Relaxed surfaces of SbPd5Mg5 (R3m)

Miller indices refer to the conventional cell with roughly a = 4.5 Å, c = 30.5 Å. A slab's termination, or an adsorbate's site, needn't be the most stable one. Unless it was free, the lattice is the bulk crystal's, which may come from another functional.

A (0001) slab (5 Mg, 5 Pd and 1 Sb atoms), relaxed in r2SCAN+rVV10 with the first 3 atoms held:
11
Lattice="4.49 0 0 -2.245 3.8885 0 0 0 23.318" pbc="T T F"
Mg 2.245 1.296 10.734
Pd 0 2.592 11.663
Mg 0 0 12.58
Sb 0 0 7.172
Pd 2.245 1.296 8.092
Mg 0 2.592 8.887
Pd 0 0 9.882
Pd 2.245 1.296 13.477
Mg 0 2.592 14.42
Pd 0 0 15.182
Mg 2.245 1.296 16.147
